Relaxed point defects in Y2ZnO4 (C2/m)

Each is one defect in a periodic cell, named by the atoms that it adds and removes. Nearby atoms may have rearranged, and its site needn't be the most stable one. Unless it was free, the lattice is the bulk crystal's, which may come from another functional.

One O vacancy (O39Y20Zn10, charge +2), loosely relaxed in r2SCAN:
69
Lattice="-5.0206 0 8.3277 -6.6782 8.8533 -0.0006 -6.6782 -8.8533 -0.0006" pbc="T T T"
O -10.963 1.879 0.55
O -4.292 -3.488 0.592
O -10.963 -1.872 0.551
O -4.262 0.004 0.623
O -4.292 3.495 0.594
Y -9.804 0.002 1.549
Y -9.683 -3.578 1.605
Y -3.001 -1.753 1.573
Zn -5.812 0.002 1.585
Y -3 1.757 1.573
Y -9.684 3.581 1.605
Zn -12.394 -2.006 1.67
Zn -12.395 2.006 1.668
Zn -5.71 -3.473 1.774
Zn -5.709 3.475 1.776
O -7.454 -7.032 2.231
O -7.517 0.002 2.248
O -7.454 7.034 2.23
O -7.474 -3.556 2.355
O -7.475 3.561 2.355
O -9.484 -5.353 2.914
O -9.518 -1.768 2.878
O -9.52 1.773 2.879
O -9.484 5.357 2.913
O -11.735 0.002 3.035
O -11.799 -3.553 3.098
O -5.154 -1.769 3.057
O -2.729 0.001 3.104
O -5.152 1.773 3.057
O -11.8 3.557 3.098
Y -13.924 0.001 3.548
Y -7.477 -1.766 3.748
Y -7.478 1.77 3.747
Y -7.434 -5.325 3.791
Y -7.435 5.33 3.792
Y -4.475 0.002 4.408
Y -10.921 -5.322 4.577
Y -10.951 -1.762 4.573
Y -10.952 1.768 4.574
Y -10.921 5.326 4.577
O -13.469 -1.617 5.17
O -6.614 0.004 5.224
O -13.475 1.615 5.165
O -6.511 -3.463 5.353
O -6.513 3.467 5.351
O -8.871 -5.219 5.477
O -8.907 -1.745 5.452
O -8.908 1.748 5.453
O -8.872 5.22 5.478
O -10.763 -7.223 5.945
O -10.762 7.226 5.945
O -10.924 -3.525 6.023
O -10.971 0.002 6.029
O -10.927 3.529 6.025
Zn -12.784 0.001 6.461
Zn -5.902 -1.725 6.559
Zn -5.901 1.733 6.56
Zn -12.585 -3.785 6.723
Zn -12.585 3.8 6.728
Y -8.661 -3.463 6.799
Y -15.296 -1.914 6.812
Y -8.66 0.002 6.783
Y -15.294 1.915 6.81
Y -8.66 3.468 6.801
O -14.306 0 7.568
O -14.046 -3.583 7.79
O -7.327 -1.729 7.762
O -7.327 1.73 7.762
O -14.047 3.584 7.789

One Y vacancy (O40Y19Zn10, charge -3), loosely relaxed in r2SCAN:
69
Lattice="-5.0206 0 8.3277 -6.6782 8.8533 -0.0006 -6.6782 -8.8533 -0.0006" pbc="T T T"
O -4.392 0.002 0.498
O -4.335 -3.542 0.578
O -10.966 -1.76 0.57
O -10.968 1.76 0.57
O -4.335 3.544 0.579
Y -9.635 -0.001 1.541
Y -9.729 -3.562 1.59
Y -2.98 -1.745 1.563
Y -2.98 1.744 1.562
Y -9.731 3.562 1.591
Zn -12.433 -1.505 1.715
Zn -12.432 1.494 1.714
Zn -5.697 -3.559 1.835
Zn -5.699 3.559 1.834
Zn -5.628 -0.001 1.872
O -7.482 -6.878 2.031
O -7.486 6.878 2.029
O -7.482 -3.584 2.381
O -7.437 -0.001 2.381
O -7.483 3.584 2.382
O -2.996 0.001 2.821
O -9.524 -5.345 2.907
O -9.461 -1.79 2.868
O -11.647 -0.003 2.913
O -9.462 1.79 2.868
O -9.524 5.345 2.908
O -11.77 -3.586 3.135
O -5.164 -1.819 3.106
O -5.164 1.819 3.104
O -11.766 3.592 3.143
Y -7.429 -5.467 3.723
Y -7.431 5.468 3.723
Y -7.429 -1.797 3.784
Y -7.429 1.796 3.783
Y -10.959 -1.778 4.537
Y -10.958 1.775 4.539
Y -10.935 -5.317 4.608
Y -4.159 -0.002 4.618
Y -10.935 5.318 4.611
O -6.572 -3.519 5.33
O -6.567 -0.001 5.293
O -6.57 3.515 5.329
O -13.185 -1.929 5.371
O -8.908 -1.785 5.44
O -8.907 1.782 5.44
O -13.185 1.927 5.368
O -8.861 -5.319 5.458
O -8.861 5.314 5.459
O -15.571 -0.001 5.559
O -10.967 -0.002 5.893
O -10.864 -3.56 6.039
O -10.865 3.556 6.04
O -10.9 -7.07 6.054
Zn -12.914 -0.002 6.126
O -10.9 7.068 6.057
Zn -12.665 -3.547 6.568
Zn -6.009 -1.749 6.568
Zn -6.009 1.748 6.566
Zn -12.666 3.54 6.57
Y -8.751 -0.001 6.75
Y -8.662 -3.548 6.782
Y -15.303 -1.759 6.773
Y -15.304 1.756 6.774
Y -8.662 3.546 6.783
O -7.444 -1.731 7.728
O -13.974 -0.002 7.745
O -7.443 1.726 7.728
O -14.042 -3.599 7.822
O -14.043 3.593 7.823

One Y vacancy (O40Y19Zn10, charge -2, atomic moments summing to 0.9 μB), loosely relaxed in r2SCAN:
69
Lattice="-5.0206 0 8.3277 -6.6782 8.8533 -0.0006 -6.6782 -8.8533 -0.0006" pbc="T T T"
O -4.325 -3.533 0.581
O -10.981 -1.759 0.56
O -4.274 0.001 0.635
O -10.981 1.759 0.559
O -4.324 3.535 0.582
Y -2.954 -1.814 1.536
Y -9.656 -0.001 1.528
Y -2.954 1.814 1.536
Y -9.735 -3.539 1.587
Y -9.735 3.539 1.587
Zn -12.436 -1.498 1.72
Zn -12.436 1.494 1.718
Zn -5.695 -3.565 1.825
Zn -5.695 3.565 1.827
Zn -5.662 -0.001 1.861
O -7.49 -6.894 2.05
O -7.492 6.895 2.051
O -7.473 -3.568 2.376
O -7.457 -0.001 2.361
O -7.473 3.568 2.377
O -9.515 -5.324 2.907
O -9.469 -1.78 2.874
O -11.648 0 2.914
O -2.902 0.001 2.889
O -9.469 1.78 2.873
O -9.516 5.325 2.907
O -11.766 -3.593 3.135
O -5.127 -1.761 3.113
O -5.128 1.761 3.111
O -11.765 3.596 3.138
Y -7.415 -5.446 3.73
Y -7.417 5.447 3.73
Y -7.438 -1.794 3.782
Y -7.438 1.793 3.782
Y -10.964 -1.775 4.546
Y -10.964 1.773 4.545
Y -10.936 -5.31 4.608
Y -10.936 5.306 4.609
Y -4.259 -0.002 4.662
O -6.57 -3.509 5.321
O -6.589 -0.001 5.309
O -6.569 3.506 5.322
O -8.865 -5.319 5.448
O -13.194 -1.929 5.367
O -8.909 -1.772 5.446
O -15.569 -0.003 5.42
O -8.908 1.768 5.446
O -13.194 1.927 5.365
O -8.865 5.314 5.448
O -10.964 -0.001 5.928
O -10.868 -3.56 6.04
O -10.868 3.557 6.043
O -10.895 -7.081 6.062
Zn -12.913 -0.001 6.116
O -10.895 7.078 6.063
Zn -12.666 -3.541 6.575
Zn -6.006 -1.778 6.574
Zn -6.007 1.776 6.573
Zn -12.666 3.536 6.576
Y -8.668 -3.552 6.772
Y -15.305 -1.77 6.759
Y -8.741 -0.002 6.769
Y -15.307 1.765 6.758
Y -8.669 3.55 6.773
O -7.444 -1.746 7.728
O -14.043 -0.002 7.689
O -7.444 1.741 7.728
O -14.063 -3.582 7.808
O -14.063 3.576 7.81

One Zn vacancy (O40Y20Zn9, charge -2), loosely relaxed in r2SCAN:
69
Lattice="-5.0206 0 8.3277 -6.6782 8.8533 -0.0006 -6.6782 -8.8533 -0.0006" pbc="T T T"
O -4.314 -3.513 0.562
O -11.028 -1.852 0.56
O -4.308 0.003 0.564
O -11.027 1.858 0.559
O -4.314 3.521 0.562
Y -9.765 0.001 1.545
Y -9.732 -3.534 1.567
Y -3.025 -1.757 1.562
Y -3.025 1.761 1.562
Y -9.732 3.539 1.566
Zn -5.736 0.002 1.729
Zn -5.708 -3.535 1.776
Zn -12.405 -1.808 1.771
Zn -12.404 1.81 1.77
Zn -5.708 3.54 1.778
O -7.492 -7.081 2.318
O -7.496 -3.512 2.302
O -7.492 0.002 2.331
O -7.497 3.516 2.302
O -7.492 7.085 2.318
O -9.509 -5.316 2.88
O -9.531 -1.771 2.903
O -2.804 0.003 2.885
O -9.531 1.776 2.903
O -9.509 5.321 2.88
O -11.818 -3.606 3.022
O -11.83 0.002 3.042
O -11.816 3.61 3.023
O -5.128 -1.759 3.056
O -5.128 1.764 3.054
Y -7.448 -5.299 3.759
Y -7.454 -1.772 3.753
Y -14.069 0.001 3.819
Y -7.453 1.775 3.754
Y -7.448 5.303 3.76
Y -10.928 -5.311 4.592
Y -10.965 -1.722 4.65
Y -4.249 0.001 4.567
Y -10.928 5.313 4.592
Y -10.966 1.725 4.65
O -13.282 -1.929 5.146
O -13.283 1.931 5.143
O -6.553 -3.536 5.264
O -6.587 0 5.26
O -6.554 3.537 5.263
O -15.549 0 5.423
O -8.882 -5.305 5.462
O -8.834 -1.825 5.458
O -8.834 1.825 5.459
O -8.883 5.307 5.463
O -10.77 0.002 5.899
O -10.89 -7.098 6.003
O -10.887 -3.546 6.025
O -10.888 3.548 6.026
O -10.889 7.1 6.003
Zn -12.683 -3.489 6.516
Zn -12.684 3.496 6.516
Zn -5.98 -1.768 6.569
Zn -5.98 1.771 6.569
Y -8.706 -0.001 6.734
Y -8.657 -3.559 6.781
Y -15.225 -1.705 6.794
Y -15.225 1.706 6.792
Y -8.656 3.562 6.781
O -14.035 -3.551 7.782
O -7.365 -1.775 7.782
O -14.232 0.001 7.819
O -7.366 1.772 7.781
O -14.037 3.55 7.781

One Zn vacancy (O40Y20Zn9, charge -1, atomic moments summing to 0.8 μB), loosely relaxed in r2SCAN:
69
Lattice="-5.0206 0 8.3277 -6.6782 8.8533 -0.0006 -6.6782 -8.8533 -0.0006" pbc="T T T"
O -4.314 -3.517 0.558
O -10.998 -1.798 0.558
O -4.304 0.004 0.579
O -10.998 1.806 0.559
O -4.313 3.527 0.559
Y -9.724 -3.536 1.56
Y -3.026 -1.762 1.568
Y -9.739 0.003 1.577
Y -3.026 1.766 1.568
Y -9.723 3.541 1.56
Zn -5.707 -3.542 1.773
Zn -12.397 -1.792 1.756
Zn -5.727 0.001 1.752
Zn -12.396 1.794 1.759
Zn -5.706 3.548 1.775
O -7.488 -7.088 2.313
O -7.495 -3.508 2.307
O -7.492 0.002 2.339
O -7.495 3.512 2.306
O -7.487 7.091 2.313
O -9.51 -5.312 2.88
O -9.529 -1.778 2.912
O -2.802 0.003 2.896
O -9.53 1.784 2.913
O -9.51 5.318 2.879
O -11.82 -3.587 3.01
O -11.821 3.589 3.01
O -5.131 -1.764 3.062
O -11.826 0.002 3.06
O -5.13 1.768 3.062
Y -7.448 -5.302 3.74
Y -7.45 5.304 3.741
Y -7.451 -1.767 3.759
Y -14.07 0.001 3.813
Y -7.451 1.771 3.759
Y -10.933 -5.322 4.584
Y -10.993 -1.754 4.612
Y -4.245 0 4.581
Y -10.992 1.756 4.615
Y -10.93 5.326 4.584
O -13.279 -1.939 5.158
O -13.28 1.94 5.158
O -6.575 -3.516 5.266
O -6.572 0 5.274
O -6.574 3.516 5.268
O -15.537 0 5.44
O -8.88 -5.302 5.453
O -8.874 -1.77 5.47
O -8.873 1.769 5.47
O -8.88 5.3 5.455
O -10.814 -0.001 5.944
O -10.879 -7.092 6.006
O -10.896 -3.55 6.001
O -10.895 3.553 6.003
O -10.88 7.093 6.007
Zn -12.696 -3.507 6.503
Zn -12.697 3.513 6.502
Zn -5.973 -1.768 6.569
Zn -5.973 1.771 6.569
Y -8.668 -3.553 6.781
Y -15.232 -1.734 6.774
Y -8.655 0.001 6.789
Y -15.232 1.734 6.775
Y -8.667 3.554 6.781
O -14.046 -3.563 7.774
O -7.37 -1.77 7.775
O -14.168 0.002 7.816
O -7.369 1.767 7.776
O -14.048 3.564 7.773

One interstitial O atom (O41Y20Zn10, charge -2), loosely relaxed in r2SCAN:
71
Lattice="-5.0206 0 8.3277 -6.6782 8.8533 -0.0006 -6.6782 -8.8533 -0.0006" pbc="T T T"
O -6.703 -5.314 0.015
O -4.307 -3.506 0.577
O -11.026 -1.77 0.564
O -4.348 0.002 0.564
O -10.981 1.735 0.578
O -4.37 3.543 0.558
Zn -5.973 -6.675 1.305
Zn -5.975 -3.945 1.307
Y -9.748 -3.535 1.574
Y -3.094 -1.779 1.585
Y -9.772 0.008 1.586
Y -3.068 1.765 1.574
Y -9.721 3.541 1.591
Zn -12.395 -1.714 1.809
Zn -5.718 -0.059 1.808
Zn -5.742 3.54 1.793
O -7.505 -7.089 2.324
O -7.506 -3.534 2.323
O -7.504 0.007 2.327
O -7.504 7.074 2.326
O -7.493 3.542 2.393
O -9.532 -5.311 2.891
O -9.522 -1.784 2.889
O -2.844 0.014 2.889
O -9.491 1.772 2.896
O -9.492 5.312 2.895
O -11.828 3.542 3.019
O -11.82 -3.556 3.094
O -5.099 -1.659 3.146
O -11.777 -0.113 3.146
O -5.141 1.786 3.093
Y -7.443 -1.789 3.741
Y -14.12 0.014 3.739
Y -7.455 -5.312 3.75
Y -7.425 1.749 3.839
Y -7.425 5.334 3.838
Y -10.992 1.741 4.512
Y -10.993 5.34 4.512
Y -10.967 -5.313 4.596
Y -10.975 -1.783 4.609
Y -4.297 0.014 4.611
O -13.32 -1.657 5.206
O -6.642 -0.115 5.205
O -6.598 -3.557 5.259
O -13.277 1.785 5.259
O -6.593 3.54 5.324
O -8.887 -5.314 5.46
O -8.896 -1.789 5.461
O -15.574 0.017 5.458
O -8.926 1.769 5.455
O -8.926 5.313 5.454
O -10.915 -7.089 6.028
O -10.917 -3.537 6.029
O -10.91 0.006 6.025
O -10.925 3.541 5.95
O -10.91 7.075 6.024
Zn -6.018 -1.72 6.543
Zn -12.698 -0.05 6.539
Zn -12.673 3.539 6.559
Y -8.673 -3.536 6.781
Y -15.322 -1.774 6.762
Y -8.644 0.005 6.763
Y -15.352 1.762 6.782
Y -8.699 3.541 6.753
Zn -12.445 -6.683 7.048
Zn -12.446 -3.946 7.052
O -14.118 -3.506 7.773
O -7.389 -1.775 7.787
O -14.066 0 7.788
O -7.437 1.733 7.774
O -14.049 3.539 7.788

One interstitial O atom (O41Y20Zn10, charge -1, atomic moments summing to 0.9 μB), loosely relaxed in r2SCAN:
71
Lattice="-5.0206 0 8.3277 -6.6782 8.8533 -0.0006 -6.6782 -8.8533 -0.0006" pbc="T T T"
O -6.698 -5.313 0.012
O -4.308 -3.522 0.574
O -11.018 -1.777 0.563
O -4.347 0.005 0.56
O -10.991 1.756 0.571
O -4.382 3.546 0.565
Zn -5.945 -6.679 1.34
Zn -5.946 -3.932 1.346
Y -9.754 -3.54 1.578
Y -3.088 -1.772 1.59
Y -9.768 0 1.592
Y -3.084 1.769 1.567
Y -9.697 3.546 1.591
Zn -12.398 -1.716 1.796
Zn -5.722 -0.069 1.797
Zn -5.752 3.54 1.8
O -7.497 -7.081 2.291
O -7.502 -3.54 2.306
O -7.504 0.004 2.33
O -7.501 7.077 2.33
O -7.495 3.544 2.416
O -9.529 -5.315 2.891
O -9.518 -1.79 2.892
O -2.835 0.027 2.885
O -9.5 1.77 2.891
O -9.499 5.315 2.896
O -11.848 3.534 2.972
O -11.818 -3.559 3.113
O -5.097 -1.659 3.138
O -11.777 -0.112 3.136
O -5.142 1.795 3.108
Y -7.44 -1.79 3.747
Y -14.113 0.016 3.744
Y -7.461 -5.309 3.757
Y -7.433 1.736 3.829
Y -7.433 5.345 3.833
Y -10.987 1.737 4.518
Y -10.986 5.347 4.52
Y -10.96 -5.317 4.593
Y -10.984 -1.786 4.605
Y -4.3 0.017 4.603
O -6.599 -3.564 5.245
O -13.319 -1.656 5.215
O -6.642 -0.115 5.213
O -13.28 1.787 5.24
O -6.572 3.547 5.378
O -8.892 -5.31 5.458
O -8.904 -1.798 5.463
O -15.579 0.019 5.456
O -8.92 1.768 5.453
O -8.92 5.313 5.458
O -10.928 3.539 5.934
O -10.916 -7.086 6.043
O -10.915 0.006 6.019
O -10.911 7.077 6.019
O -10.922 -3.543 6.057
Zn -6.011 -1.705 6.558
Zn -12.693 -0.054 6.56
Zn -12.669 3.541 6.557
Y -8.657 -3.54 6.782
Y -15.327 -1.771 6.758
Y -8.651 0 6.759
Y -15.344 1.766 6.771
Y -8.722 3.538 6.759
Zn -12.469 -6.694 7.007
Zn -12.47 -3.945 7.013
O -14.105 -3.529 7.778
O -7.393 -1.776 7.788
O -14.077 0.005 7.788
O -7.432 1.75 7.774
O -14.043 3.536 7.786

One interstitial Y atom (O40Y21Zn10, charge +3), loosely relaxed in r2SCAN:
71
Lattice="-5.0206 0 8.3277 -6.6782 8.8533 -0.0006 -6.6782 -8.8533 -0.0006" pbc="T T T"
O -11.461 -2.14 0.424
O -4.771 3.897 0.421
Y -6.794 5.317 0.448
O -4.287 -3.538 0.579
O -4.209 -0.061 0.571
O -10.891 1.824 0.572
Y -9.869 -3.544 1.613
Y -3.009 -1.817 1.585
Y -9.537 0.134 1.597
Y -2.864 1.635 1.598
Y -9.692 3.584 1.582
Zn -5.76 -3.544 1.691
Zn -5.655 -0.142 1.738
Zn -12.339 1.908 1.733
Zn -12.212 -1.294 1.895
Zn -5.538 3.064 1.892
O -7.307 3.76 2.149
O -7.307 6.877 2.168
O -7.418 -7.128 2.326
O -7.529 -3.544 2.273
O -7.414 0.041 2.326
O -9.554 -5.391 2.824
O -9.555 -1.694 2.825
O -2.712 -0.093 2.914
O -9.382 1.864 2.91
O -9.408 5.311 2.901
O -5.126 -1.766 3.02
O -11.805 3.535 3.016
O -11.746 0.1 3.079
O -5.07 1.67 3.078
O -11.67 -3.543 3.291
Y -7.456 -5.289 3.7
Y -7.457 -1.798 3.695
Y -14.071 -0.013 3.846
Y -7.39 1.775 3.851
Y -7.302 5.31 3.882
Y -10.926 5.312 4.524
Y -4.235 -0.025 4.578
Y -10.912 1.792 4.567
Y -10.907 -5.265 4.654
Y -10.904 -1.824 4.657
O -6.586 -3.541 5.16
O -13.219 -1.706 5.246
O -6.544 3.469 5.241
O -6.599 -0.006 5.286
O -13.274 1.77 5.281
O -8.811 -5.318 5.505
O -8.806 -1.77 5.514
O -15.56 -0.012 5.477
O -8.884 1.78 5.473
O -8.855 5.312 5.467
O -10.891 -7.108 6.043
O -10.892 0.024 6.038
O -10.908 3.568 5.957
O -10.914 7.051 5.963
O -10.874 -3.545 6.161
Zn -6.083 -1.655 6.345
Zn -12.74 3.408 6.361
Zn -12.646 -0.085 6.639
Zn -5.959 1.859 6.655
Y -8.565 -3.548 6.81
Y -15.397 -1.81 6.789
Y -8.7 0.064 6.758
Y -15.369 1.711 6.762
Y -8.713 3.579 6.786
Zn -12.563 -3.536 6.854
O -14.096 -3.543 7.827
O -14.093 -0.076 7.79
O -7.416 1.839 7.791
O -6.94 -2.149 7.944
O -13.661 3.857 7.925

One interstitial Zn atom (O40Y20Zn11, charge +2), loosely relaxed in r2SCAN:
71
Lattice="-5.0206 0 8.3277 -6.6782 8.8533 -0.0006 -6.6782 -8.8533 -0.0006" pbc="T T T"
O -11.017 -1.762 0.527
O -4.335 -0.001 0.525
O -4.431 3.54 0.546
O -4.263 -3.541 0.567
O -10.945 1.771 0.57
Zn -7.845 -5.303 0.767
Y -9.948 -3.504 1.611
Y -3.004 -1.779 1.552
Y -9.682 0.005 1.554
Y -3.26 1.733 1.616
Y -9.712 3.541 1.582
Zn -12.446 -1.657 1.692
Zn -5.764 -0.111 1.689
Zn -5.847 3.537 1.688
Zn -5.626 -3.516 1.813
Zn -12.312 1.745 1.814
O -7.468 -3.746 2.127
O -7.474 -6.9 2.15
O -7.487 -0.027 2.334
O -7.49 7.109 2.335
O -7.535 3.54 2.362
O -9.506 -5.31 2.839
O -9.494 -1.797 2.868
O -2.821 0.021 2.872
O -9.498 1.745 2.923
O -9.499 5.338 2.921
O -5.167 -1.797 3.015
O -11.843 0.022 3.018
O -11.82 -3.526 3.064
O -5.141 1.754 3.063
O -11.772 3.54 3.08
Y -7.448 -1.818 3.734
Y -14.128 0.047 3.736
Y -7.411 -5.315 3.848
Y -7.443 1.755 3.776
Y -7.443 5.325 3.775
Y -10.947 -5.314 4.573
Y -10.958 -1.784 4.562
Y -4.279 0.013 4.566
Y -10.934 1.772 4.591
Y -10.934 5.308 4.591
O -6.591 -3.537 5.193
O -13.267 1.765 5.2
O -13.272 -1.79 5.308
O -6.595 0.015 5.309
O -6.572 3.538 5.252
O -8.883 -1.788 5.421
O -15.561 0.011 5.424
O -8.892 -5.315 5.454
O -8.842 1.758 5.537
O -8.846 5.324 5.53
O -10.897 -7.094 5.992
O -10.899 -3.534 5.992
O -10.901 -0.018 5.984
O -10.9 3.54 6.006
O -10.9 7.097 5.986
Zn -12.696 -3.537 6.512
Zn -6.017 1.78 6.512
Zn -5.967 -1.74 6.59
Zn -12.65 -0.026 6.583
Y -15.366 -1.705 6.734
Y -8.693 -0.073 6.729
Zn -12.612 3.538 6.659
Y -8.665 -3.555 6.773
Y -15.346 1.78 6.775
Y -8.689 3.545 6.781
O -7.381 -1.761 7.754
O -14.058 -0.012 7.756
O -14.048 3.537 7.772
O -13.849 -3.859 7.961
O -7.148 2.121 7.975

One interstitial Zn atom (O40Y20Zn11, charge +1, atomic moments summing to 0.6 μB), loosely relaxed in r2SCAN:
71
Lattice="-5.0206 0 8.3277 -6.6782 8.8533 -0.0006 -6.6782 -8.8533 -0.0006" pbc="T T T"
Zn -7.593 -5.302 0.201
O -4.29 -3.527 0.574
O -10.998 -1.798 0.554
O -4.316 0.033 0.552
O -10.971 1.758 0.577
O -4.369 3.542 0.563
Y -9.825 -3.525 1.63
Y -3.049 -1.778 1.578
Y -9.729 0.006 1.58
Y -3.14 1.754 1.631
Y -9.713 3.542 1.574
Zn -5.764 -3.666 1.666
Zn -12.45 1.912 1.658
Zn -5.774 3.533 1.735
Zn -12.406 -1.729 1.759
Zn -5.725 -0.039 1.757
O -7.511 -7.054 2.319
O -7.512 -3.574 2.311
O -7.487 -0.003 2.34
O -7.51 3.541 2.338
O -7.49 7.085 2.34
O -9.518 -5.312 2.894
O -9.5 -1.769 2.891
O -2.822 -0.003 2.892
O -9.505 1.771 2.911
O -9.504 5.313 2.911
O -11.811 -3.532 3.067
O -5.136 -1.744 3.076
O -11.813 -0.031 3.083
O -5.135 1.761 3.065
O -11.818 3.544 3.057
Y -7.431 -1.792 3.746
Y -14.108 0.019 3.748
Y -7.445 -5.311 3.806
Y -7.455 1.77 3.764
Y -7.454 5.312 3.763
Y -10.947 -5.314 4.596
Y -10.942 -1.765 4.567
Y -4.261 -0.009 4.569
Y -10.961 1.763 4.562
Y -10.958 5.317 4.564
O -6.582 3.54 5.243
O -6.582 -3.537 5.265
O -13.267 -1.812 5.324
O -6.589 0.036 5.324
O -13.261 1.763 5.268
O -8.873 -1.765 5.446
O -15.552 -0.012 5.448
O -8.882 -5.315 5.467
O -8.866 1.753 5.512
O -8.866 5.325 5.511
O -10.884 -7.1 5.989
O -10.883 -3.528 5.99
O -10.907 -0.006 6.014
O -10.917 3.539 5.983
O -10.904 7.085 6.012
Zn -12.697 -3.471 6.46
Zn -6.021 1.699 6.461
Zn -5.976 -1.788 6.611
Zn -12.656 0.019 6.614
Zn -12.661 3.54 6.597
Y -8.665 -3.547 6.775
Y -15.368 -1.729 6.763
Y -8.693 -0.049 6.76
Y -15.345 1.772 6.776
Y -8.734 3.541 6.765
O -7.391 -1.756 7.78
O -14.07 -0.018 7.784
O -14.06 3.538 7.783
O -13.881 -3.804 7.899
O -7.197 2.045 7.903

O in place of one Y atom (O41Y19Zn10, charge +1, atomic moments summing to 1.8 μB), loosely relaxed in r2SCAN:
70
Lattice="-5.0206 0 8.3277 -6.6782 8.8533 -0.0006 -6.6782 -8.8533 -0.0006" pbc="T T T"
O -4.314 -3.524 0.581
O -10.974 -1.78 0.572
O -10.969 1.789 0.572
O -4.312 3.522 0.582
O -4.21 0.002 0.657
Y -3.02 -1.829 1.508
Y -9.637 -0.001 1.502
Y -3.013 1.829 1.509
Y -9.727 -3.542 1.605
Y -9.717 3.541 1.604
Zn -12.406 -1.493 1.738
Zn -5.703 -0.005 1.749
Zn -12.396 1.514 1.746
Zn -5.725 -3.654 1.76
Zn -5.713 3.626 1.778
O -7.47 -6.948 2.084
O -7.474 6.952 2.08
O -7.463 -0.003 2.303
O -7.467 -3.569 2.375
O -7.463 3.562 2.38
O -9.481 -5.344 2.897
O -9.481 -1.756 2.877
O -11.677 0.003 2.858
O -9.479 1.754 2.877
O -9.479 5.344 2.893
O -2.739 -0.001 2.984
O -11.766 -3.597 3.119
O -5.093 -1.709 3.105
O -5.095 1.712 3.105
O -11.764 3.59 3.116
Y -7.398 5.405 3.746
Y -7.4 -5.406 3.751
Y -7.435 -1.792 3.766
O -14.943 -0.007 3.83
Y -7.437 1.785 3.767
Y -10.913 -5.325 4.586
Y -10.938 -1.808 4.579
Y -4.487 -0.001 4.611
Y -10.939 1.799 4.576
Y -10.914 5.323 4.579
O -15.468 -0.002 5.127
O -6.52 -3.502 5.338
O -6.627 -0.003 5.26
O -6.521 3.496 5.345
O -8.848 -5.309 5.442
O -13.198 -1.918 5.405
O -8.884 -1.782 5.448
O -8.886 1.773 5.448
O -13.194 1.915 5.409
O -8.849 5.3 5.439
O -10.932 -0.004 5.922
O -10.831 -7.156 6.049
O -10.862 -3.582 6.036
O -10.862 3.58 6.029
O -10.83 7.151 6.045
Zn -12.82 -0.004 6.225
Zn -12.649 -3.55 6.596
Zn -5.932 -1.874 6.621
Zn -5.933 1.87 6.623
Zn -12.646 3.548 6.595
Y -8.661 -3.544 6.77
Y -15.275 -1.854 6.807
Y -8.659 -0.004 6.753
Y -15.274 1.846 6.808
Y -8.662 3.536 6.77
O -14.16 -0.005 7.598
O -7.393 -1.78 7.742
O -7.396 1.767 7.742
O -14.073 -3.568 7.807
O -14.065 3.564 7.808

O in place of one Y atom (O41Y19Zn10, charge -1), loosely relaxed in r2SCAN:
70
Lattice="-5.0206 0 8.3277 -6.6782 8.8533 -0.0006 -6.6782 -8.8533 -0.0006" pbc="T T T"
O -4.303 -3.528 0.583
O -10.966 -1.776 0.56
O -10.957 1.768 0.561
O -4.312 3.523 0.575
O -4.194 -0.005 0.671
Y -2.941 -1.819 1.537
Y -9.649 -0.008 1.518
Y -2.962 1.822 1.511
Y -9.727 -3.545 1.598
Y -9.718 3.531 1.597
Zn -12.425 -1.489 1.722
Zn -12.42 1.477 1.715
Zn -5.706 -3.66 1.774
Zn -5.67 -0.005 1.79
Zn -5.698 3.612 1.795
O -7.479 -6.849 1.951
O -7.482 6.875 2.036
O -7.452 -0.01 2.306
O -7.456 -3.579 2.379
O -7.46 3.556 2.373
O -9.507 -5.334 2.9
O -9.464 -1.776 2.867
O -11.652 -0.001 2.912
O -9.463 1.76 2.865
O -9.504 5.319 2.9
O -2.72 0.03 3.01
O -11.756 -3.609 3.137
O -5.092 -1.7 3.128
O -5.115 1.713 3.13
O -11.761 3.586 3.133
Y -7.414 -5.492 3.699
Y -7.405 5.442 3.71
Y -7.433 -1.802 3.769
Y -7.438 1.781 3.771
O -14.978 0.312 3.933
Y -10.916 -5.331 4.597
Y -10.941 -1.792 4.555
Y -4.434 -0.003 4.62
Y -10.94 1.772 4.55
Y -10.914 5.322 4.593
O -15.523 -0.018 5.235
O -6.523 -3.484 5.345
O -6.61 -0.01 5.269
O -6.535 3.484 5.341
O -8.844 -5.323 5.437
O -13.187 -1.928 5.391
O -8.893 -1.787 5.438
O -8.898 1.764 5.437
O -13.182 1.905 5.399
O -8.847 5.305 5.439
O -10.928 -0.011 5.943
O -10.851 -3.582 6.038
O -10.853 3.567 6.029
O -10.857 -7.141 6.072
O -10.846 7.144 6.074
Zn -12.839 -0.008 6.195
Zn -12.654 -3.549 6.569
Zn -5.957 -1.851 6.616
Zn -5.962 1.849 6.619
Zn -12.654 3.538 6.566
Y -8.656 -3.552 6.765
Y -15.267 -1.837 6.785
Y -8.693 -0.013 6.754
Y -15.284 1.821 6.794
Y -8.666 3.535 6.76
O -14.125 -0.009 7.63
O -7.424 -1.767 7.731
O -7.44 1.746 7.71
O -14.066 -3.571 7.805
O -14.059 3.558 7.805
